Relaxed structures: Pm-3m HoTl(111) on Fm-3m NbN(100)

5 cells of HoTl(111) on 12 of NbN(100), with [1-21] along [001]; the film is strained by +0.2% and −3.6% in the plane and +2.1% along its normal. The learned potential PET-MAD placed the film on the substrate, for up to three pairs of terminations. DFT then relaxed up to 6 Å on each side of the interface, with the rest of the substrate held and the rest of the film rigid, and the same atoms of each slab alone.

The interface (30 Ho, 72 N, 72 Nb and 30 Tl atoms), relaxed in r2SCAN+rVV10:
204
Lattice="6.2286 6.2286 0 -12.4572 6.2286 0 0 0 40.32" pbc="T T F"
N -6.221 3.116 7.388
N -3.106 3.116 7.388
N 0.008 3.116 7.388
N -12.449 6.23 7.388
N -9.335 6.23 7.388
N -6.221 6.23 7.388
N -3.106 6.23 7.388
N 0.008 6.23 7.388
N 3.122 6.23 7.388
N -9.335 9.345 7.388
N -6.221 9.345 7.388
N -3.106 9.345 7.388
Nb -1.551 1.558 7.664
Nb -7.78 4.672 7.664
Nb -4.666 4.672 7.664
Nb -1.551 4.672 7.664
Nb 1.563 4.672 7.664
Nb -10.894 7.786 7.664
Nb -7.78 7.786 7.664
Nb -4.666 7.786 7.664
Nb -1.551 7.786 7.664
Nb 1.563 7.786 7.664
Nb -7.78 10.9 7.664
Nb -4.666 10.9 7.664
Nb 0.001 0.001 9.586
Nb -6.228 3.116 9.586
Nb -3.113 3.116 9.586
Nb 0.001 3.116 9.586
Nb 3.115 3.116 9.586
Nb -9.342 6.23 9.586
Nb -6.228 6.23 9.586
Nb -3.114 6.23 9.586
Nb 0.001 6.23 9.586
Nb 3.115 6.23 9.586
Nb -6.228 9.344 9.586
Nb -3.113 9.344 9.586
N -1.556 1.559 9.774
N 1.558 1.559 9.774
N -7.785 4.673 9.774
N -4.67 4.673 9.774
N -1.556 4.673 9.774
N 1.558 4.673 9.774
N 4.673 4.673 9.774
N -7.785 7.788 9.774
N -4.67 7.788 9.774
N -1.556 7.788 9.774
N 1.558 7.788 9.774
N -4.67 10.902 9.774
N 0 0 11.94
Nb -1.557 1.557 11.94
Nb 1.557 1.557 11.94
N -6.229 3.114 11.94
N -3.114 3.114 11.94
N 0 3.114 11.94
N 3.114 3.114 11.94
Nb -7.786 4.671 11.94
Nb -4.671 4.671 11.94
Nb -1.557 4.671 11.94
Nb 1.557 4.671 11.94
Nb 4.671 4.671 11.94
N -9.343 6.229 11.94
N -6.229 6.229 11.94
N -3.114 6.229 11.94
N 0 6.229 11.94
N 3.114 6.229 11.94
Nb -7.786 7.786 11.94
Nb -4.671 7.786 11.94
Nb -1.557 7.786 11.94
Nb 1.557 7.786 11.94
N -6.229 9.343 11.94
N -3.114 9.343 11.94
Nb -4.671 10.9 11.94
Nb -0.043 0.183 14.053
Nb -0.036 2.955 14.053
Nb -3.06 3.144 14.074
N 1.558 4.494 14.085
N -1.518 4.702 14.138
N 4.6 4.848 14.125
Nb -9.297 6.053 14.052
Nb -5.966 6.218 14.07
Nb -3.24 6.237 14.114
Nb 0.132 6.219 14.113
Nb 2.878 6.261 14.101
N -7.712 7.608 14.079
N -4.662 7.973 14.094
Nb -9.141 9.291 14.107
Nb -0.12 9.346 14.064
Nb -6.41 9.4 14.128
Nb -3.084 9.505 14.057
N -1.706 1.518 14.231
N -7.657 4.747 14.23
N -10.765 7.764 14.153
N -1.607 7.762 14.188
N 1.5 7.931 14.182
N -4.798 10.948 14.204
N -4.65 4.547 14.26
N 3.007 3.137 16.222
N -0.074 0.042 16.303
N 0.12 3.075 16.253
Nb 1.52 4.791 16.278
N -3.056 6.081 16.3
N -6.222 6.247 16.288
N 3.218 6.219 16.315
N -9.313 6.29 16.265
N -0.125 6.298 16.284
Nb -4.584 7.691 16.292
Nb -7.78 7.884 16.253
N -6.081 9.328 16.301
N -3.176 9.425 16.324
Nb -7.732 10.833 16.305
N -3.163 3.103 16.359
Nb -1.495 4.544 16.405
Nb 1.55 7.706 16.41
N -0.064 9.319 16.35
Nb -1.545 1.634 16.52
Nb -7.816 4.718 16.49
Nb -10.905 7.722 16.458
Nb -1.694 7.8 16.509
Nb -4.685 11.018 16.503
Nb -4.697 4.654 16.562
Nb -9.096 9.463 18.338
Nb -0.057 3.238 18.429
Nb -0.058 6.002 18.435
Nb -3.2 6.329 18.437
Nb 2.928 6.324 18.418
N -7.766 7.81 18.443
N -4.764 7.785 18.428
Nb -6.241 9.38 18.402
Nb -6.161 3.099 18.485
Nb -3.205 3.203 18.527
N 1.648 4.639 18.486
N 4.667 4.819 18.49
Nb -9.246 6.136 18.455
Nb -6.43 6.151 18.475
Nb -3.06 9.301 18.492
Nb -6.219 12.35 18.488
N -1.723 4.675 18.598
N 1.441 7.747 18.574
N -10.81 7.862 18.565
N -1.569 1.564 18.723
N -7.791 4.523 18.717
N -1.5 7.717 18.791
N -4.629 10.887 18.793
N -4.736 4.775 18.878
Ho 1.955 2.013 20.782
Ho -1.404 1.43 21.019
Ho -1.143 7.422 21.08
Tl -7.911 10.321 21.085
Ho -4.692 11.002 21.123
Tl -0.14 4.457 21.174
Ho -5.022 5.071 21.177
Tl -7.971 6.191 21.198
Tl -4.047 8.041 21.175
Tl 1.877 8.399 21.214
Tl 2.26 5.761 22.694
Tl -6.449 8.269 23.024
Tl -2.62 4.454 23.114
Tl -1.689 9.796 23.079
Tl -11.67 7 23.334
Ho 0.257 3.778 24.117
Ho -8.68 6.397 24.147
Ho -7.536 11.086 24.116
Ho -3.584 7.424 24.168
Ho 1.26 8.668 24.169
Tl -2.012 1.64 25.089
Tl -4.504 10.353 25.122
Tl -5.78 5.384 25.166
Tl -0.727 6.564 25.211
Tl -9.476 9.154 25.378
Ho -2.861 4.525 26.349
Ho 2.122 5.771 26.349
Ho -11.581 7.016 26.349
Ho -6.598 8.262 26.349
Ho -1.615 9.508 26.349
Tl 0.046 3.695 27.448
Tl -8.674 6.186 27.448
Tl -3.691 7.432 27.448
Tl 1.292 8.677 27.448
Tl -7.428 11.169 27.448
Ho -2.062 1.588 28.586
Ho -5.799 5.325 28.586
Ho -0.816 6.571 28.586
Ho -9.536 9.063 28.586
Ho -4.553 10.308 28.586
Tl -2.917 4.471 29.662
Tl 2.066 5.716 29.662
Tl -11.637 6.962 29.662
Tl -6.654 8.208 29.662
Tl -1.672 9.453 29.662
Ho -0.035 3.615 30.855
Ho -8.755 6.107 30.855
Ho -3.773 7.352 30.855
Ho 1.21 8.598 30.855
Ho -7.51 11.089 30.855
Tl -2.117 1.533 32.238
Tl -5.854 5.27 32.238
Tl -0.871 6.515 32.238
Tl -9.591 9.007 32.238
Tl -4.608 10.253 32.238
Ho -2.97 4.419 32.842
Ho 2.013 5.664 32.842
Ho -11.69 6.91 32.842
Ho -6.707 8.156 32.842
Ho -1.724 9.402 32.842

The strained slab of Pm-3m HoTl(111) alone (30 Ho and 30 Tl atoms), relaxed in r2SCAN+rVV10:
60
Lattice="6.2286 6.2286 0 -12.4572 6.2286 0 0 0 25.6" pbc="T T F"
Tl -4.792 2.615 6.96
Tl 0.185 3.862 6.963
Tl -8.531 6.352 6.963
Tl -3.55 7.599 6.96
Tl -7.287 11.332 6.963
Ho -1.913 1.753 7.921
Ho -5.652 5.491 7.919
Ho -0.669 6.742 7.918
Ho -9.394 9.227 7.914
Ho -4.406 10.477 7.917
Tl -2.765 4.644 8.838
Tl 2.217 5.888 8.841
Tl -6.504 8.382 8.836
Tl -1.522 9.627 8.845
Tl -11.487 7.133 8.85
Ho -4.854 2.553 10.181
Ho 0.127 3.8 10.183
Ho -8.591 6.291 10.183
Ho -3.611 7.534 10.181
Ho -7.348 11.269 10.183
Tl -1.96 1.706 11.204
Tl -5.696 5.444 11.206
Tl -0.715 6.691 11.206
Tl -9.435 9.181 11.205
Tl -4.451 10.426 11.206
Ho -2.816 4.583 12.304
Ho 2.166 5.829 12.304
Ho -11.537 7.074 12.304
Ho -6.554 8.32 12.304
Ho -1.571 9.566 12.304
Tl -4.893 2.507 13.403
Tl 0.09 3.752 13.403
Tl -8.63 6.244 13.403
Tl -3.647 7.49 13.403
Tl -7.384 11.227 13.403
Ho -2.018 1.646 14.541
Ho -5.755 5.383 14.541
Ho -0.772 6.629 14.541
Ho -9.492 9.121 14.541
Ho -4.509 10.366 14.541
Tl -2.873 4.529 15.617
Tl 2.11 5.774 15.617
Tl -11.593 7.02 15.617
Tl -6.61 8.266 15.617
Tl -1.627 9.511 15.617
Ho 0.009 3.673 16.81
Ho -8.711 6.165 16.81
Ho -3.728 7.41 16.81
Ho 1.254 8.656 16.81
Ho -7.466 11.148 16.81
Tl -2.072 1.591 18.192
Tl -5.81 5.328 18.192
Tl -0.827 6.573 18.192
Tl -9.547 9.065 18.192
Tl -4.564 10.311 18.192
Ho -2.925 4.477 18.797
Ho 2.058 5.722 18.797
Ho -11.645 6.968 18.797
Ho -6.662 8.214 18.797
Ho -1.68 9.46 18.797

The interface (30 Ho, 72 N, 72 Nb and 30 Tl atoms), relaxed in r2SCAN+rVV10:
204
Lattice="6.2286 6.2286 0 -12.4572 6.2286 0 0 0 40.32" pbc="T T F"
N -6.221 3.116 7.331
N -3.106 3.116 7.331
N 0.008 3.116 7.331
N -12.449 6.23 7.331
N -9.335 6.23 7.331
N -6.221 6.23 7.331
N -3.106 6.23 7.331
N 0.008 6.23 7.331
N 3.122 6.23 7.331
N -9.335 9.345 7.331
N -6.221 9.345 7.331
N -3.106 9.345 7.331
Nb -1.551 1.558 7.606
Nb -7.78 4.672 7.606
Nb -4.666 4.672 7.606
Nb -1.551 4.672 7.606
Nb 1.563 4.672 7.606
Nb -10.894 7.786 7.606
Nb -7.78 7.786 7.606
Nb -4.666 7.786 7.606
Nb -1.551 7.786 7.606
Nb 1.563 7.786 7.606
Nb -7.78 10.9 7.606
Nb -4.666 10.9 7.606
Nb 0.001 0.001 9.529
Nb -6.228 3.116 9.529
Nb -3.113 3.116 9.529
Nb 0.001 3.116 9.529
Nb 3.115 3.116 9.529
Nb -9.342 6.23 9.529
Nb -6.228 6.23 9.529
Nb -3.114 6.23 9.529
Nb 0.001 6.23 9.529
Nb 3.115 6.23 9.529
Nb -6.228 9.344 9.529
Nb -3.113 9.344 9.529
N -1.556 1.559 9.716
N 1.558 1.559 9.716
N -7.785 4.673 9.716
N -4.67 4.673 9.716
N -1.556 4.673 9.716
N 1.558 4.673 9.716
N 4.673 4.673 9.716
N -7.785 7.788 9.716
N -4.67 7.788 9.716
N -1.556 7.788 9.716
N 1.558 7.788 9.716
N -4.67 10.902 9.716
N 0 0 11.882
Nb -1.557 1.557 11.882
Nb 1.557 1.557 11.882
N -6.229 3.114 11.882
N -3.114 3.114 11.882
N 0 3.114 11.882
N 3.114 3.114 11.882
Nb -7.786 4.671 11.882
Nb -4.671 4.671 11.882
Nb -1.557 4.671 11.882
Nb 1.557 4.671 11.882
Nb 4.671 4.671 11.882
N -9.343 6.229 11.882
N -6.229 6.229 11.882
N -3.114 6.229 11.882
N 0 6.229 11.882
N 3.114 6.229 11.882
Nb -7.786 7.786 11.882
Nb -4.671 7.786 11.882
Nb -1.557 7.786 11.882
Nb 1.557 7.786 11.882
N -6.229 9.343 11.882
N -3.114 9.343 11.882
Nb -4.671 10.9 11.882
Nb -6.062 3.073 14.039
Nb -3.295 3.131 14.042
Nb 0.091 3.133 14.007
Nb 2.965 3.108 13.984
N -7.784 4.519 14.037
Nb -9.195 6.25 14.028
Nb -6.42 6.249 14.041
Nb -2.977 6.208 14.004
Nb -0.137 6.165 13.991
Nb 6.092 6.258 14.045
N 1.577 7.6 14.016
Nb -6.064 9.315 14.028
Nb -3.268 9.323 14.046
N -7.745 10.743 14.039
N -1.601 1.695 14.067
N -4.725 4.811 14.125
Nb 3.272 6.18 14.085
N -4.67 7.618 14.076
N -1.551 7.868 14.125
N -4.672 11.027 14.1
N -1.587 4.541 14.162
N 1.552 4.758 14.153
N -10.911 7.702 14.152
N -7.8 7.936 14.156
N -3.066 3.215 16.225
N 3.1 3.234 16.225
Nb -7.785 4.739 16.235
Nb 4.667 4.793 16.214
N -3.13 6.183 16.212
N 0.105 6.225 16.215
N 2.968 6.164 16.247
N -12.344 6.274 16.225
N -9.421 6.273 16.209
Nb 1.593 7.852 16.192
N -2.988 9.302 16.233
Nb -1.625 1.484 16.271
N -0.098 3.066 16.252
N -6.277 6.356 16.258
Nb -4.631 7.849 16.276
N -6.299 9.342 16.265
N -0.069 9.32 16.252
Nb -4.641 10.842 16.335
Nb -4.738 4.696 16.378
Nb -1.51 7.663 16.4
Nb -7.926 7.861 16.427
Nb 1.564 1.673 16.466
Nb 1.466 4.591 16.484
Nb -1.486 4.734 16.452
Nb -3.194 2.931 18.323
Nb 6.017 6.198 18.328
Nb -6.144 3.289 18.392
N -7.743 4.639 18.439
Nb -9.253 6.095 18.355
Nb -6.092 6.094 18.393
Nb -3.252 6.35 18.364
Nb -0.085 6.301 18.405
Nb 3.179 6.307 18.369
N 1.478 7.757 18.373
Nb -9.284 9.288 18.424
Nb -6.07 9.439 18.4
Nb -3.261 9.471 18.371
N -7.83 10.85 18.383
N -1.558 1.592 18.538
Nb -0.005 3.1 18.451
N -4.74 7.841 18.5
N -4.502 4.635 18.646
N -1.648 4.65 18.608
N 1.56 4.698 18.632
N -10.929 7.706 18.631
N -7.694 7.751 18.586
N -1.601 7.898 18.564
N -4.731 11.065 18.582
Ho -2.376 4.541 20.747
Ho 1.766 4.891 20.846
Ho -11.036 6.994 20.771
Ho -7.442 7.682 20.843
Ho -1.669 8.137 20.827
Tl -8.632 4.939 21.217
Tl 1.477 8.21 21.155
Tl -7.352 10.842 21.155
Tl -4.39 6.931 21.294
Tl -0.133 3.002 22.007
Ho 3.984 7.114 22.542
Ho -5.907 4.574 22.611
Ho -4.759 9.696 22.606
Ho -0.497 6.148 23.092
Ho -9.427 8.879 23.088
Tl -2.974 3.914 23.848
Tl -11.656 6.388 23.858
Tl -6.663 7.59 23.977
Tl -1.775 8.916 23.983
Tl 2.199 5.33 24.198
Ho -8.822 5.593 24.919
Ho -3.771 6.753 24.921
Ho -0.093 3.029 25.096
Ho 1.239 8.205 25.148
Ho -7.372 10.597 25.134
Tl -5.883 4.72 26.201
Tl -0.9 5.965 26.201
Tl 4.083 7.211 26.201
Tl -9.62 8.457 26.201
Tl -4.637 9.703 26.201
Ho -2.977 3.889 27.301
Ho 2.006 5.135 27.301
Ho -11.697 6.381 27.301
Ho -6.714 7.626 27.301
Ho -1.731 8.872 27.301
Tl -0.097 3.031 28.459
Tl -8.817 5.522 28.459
Tl -3.835 6.768 28.459
Tl 1.148 8.014 28.459
Tl -7.572 10.505 28.459
Ho -5.927 4.675 29.532
Ho -0.944 5.92 29.532
Ho 4.039 7.166 29.532
Ho -9.664 8.412 29.532
Ho -4.681 9.658 29.532
Tl -3.034 3.83 30.901
Tl 1.949 5.075 30.901
Tl -11.754 6.321 30.901
Tl -6.771 7.567 30.901
Tl -1.788 8.813 30.901
Ho -0.144 2.978 31.842
Ho -8.864 5.47 31.842
Ho -3.882 6.716 31.842
Ho 1.101 7.961 31.842
Ho -7.619 10.453 31.842
Tl -5.985 4.612 32.807
Tl -1.002 5.858 32.807
Tl 3.981 7.104 32.807
Tl -9.722 8.349 32.807
Tl -4.739 9.595 32.807

The strained slab of Pm-3m HoTl(111) alone (30 Ho and 30 Tl atoms), relaxed in r2SCAN+rVV10:
60
Lattice="6.2286 6.2286 0 -12.4572 6.2286 0 0 0 25.6" pbc="T T F"
Ho -2.671 3.885 6.89
Ho 2.312 5.13 6.89
Ho -11.391 6.376 6.89
Ho -6.408 7.622 6.89
Ho -1.425 8.867 6.89
Tl 0.203 3.025 7.405
Tl -8.517 5.516 7.405
Tl -3.534 6.762 7.405
Tl 1.448 8.007 7.405
Tl -7.272 10.499 7.405
Ho -1.86 0.959 8.8
Ho -5.597 4.696 8.8
Ho -0.614 5.942 8.8
Ho -9.334 8.433 8.8
Ho -4.351 9.679 8.8
Tl -2.716 3.836 10.005
Tl 2.267 5.081 10.005
Tl -11.436 6.327 10.005
Tl -6.453 7.573 10.005
Tl -1.47 8.819 10.005
Ho 0.176 2.99 11.069
Ho -8.544 5.481 11.069
Ho -3.561 6.727 11.069
Ho 1.422 7.973 11.069
Ho -7.298 10.464 11.069
Tl -5.68 4.611 12.19
Tl -0.697 5.856 12.19
Tl 4.286 7.102 12.19
Tl -9.417 8.348 12.19
Tl -4.434 9.594 12.19
Ho -2.773 3.78 13.289
Ho 2.21 5.026 13.289
Ho -11.493 6.272 13.289
Ho -6.51 7.517 13.289
Ho -1.527 8.763 13.289
Tl 0.106 2.922 14.447
Tl -8.614 5.413 14.447
Tl -3.631 6.659 14.447
Tl 1.352 7.905 14.447
Tl -7.368 10.396 14.447
Ho -5.723 4.566 15.52
Ho -0.741 5.811 15.52
Ho 4.242 7.057 15.52
Ho -9.461 8.303 15.52
Ho -4.478 9.549 15.52
Tl -2.83 3.721 16.889
Tl 2.153 4.966 16.889
Tl -11.55 6.212 16.889
Tl -6.567 7.458 16.889
Tl -1.585 8.704 16.889
Ho 0.059 2.87 17.83
Ho -8.661 5.361 17.83
Ho -3.678 6.607 17.83
Ho 1.305 7.853 17.83
Ho -7.415 10.344 17.83
Tl -5.782 4.503 18.795
Tl -0.799 5.749 18.795
Tl 4.184 6.995 18.795
Tl -9.519 8.24 18.795
Tl -4.536 9.486 18.795
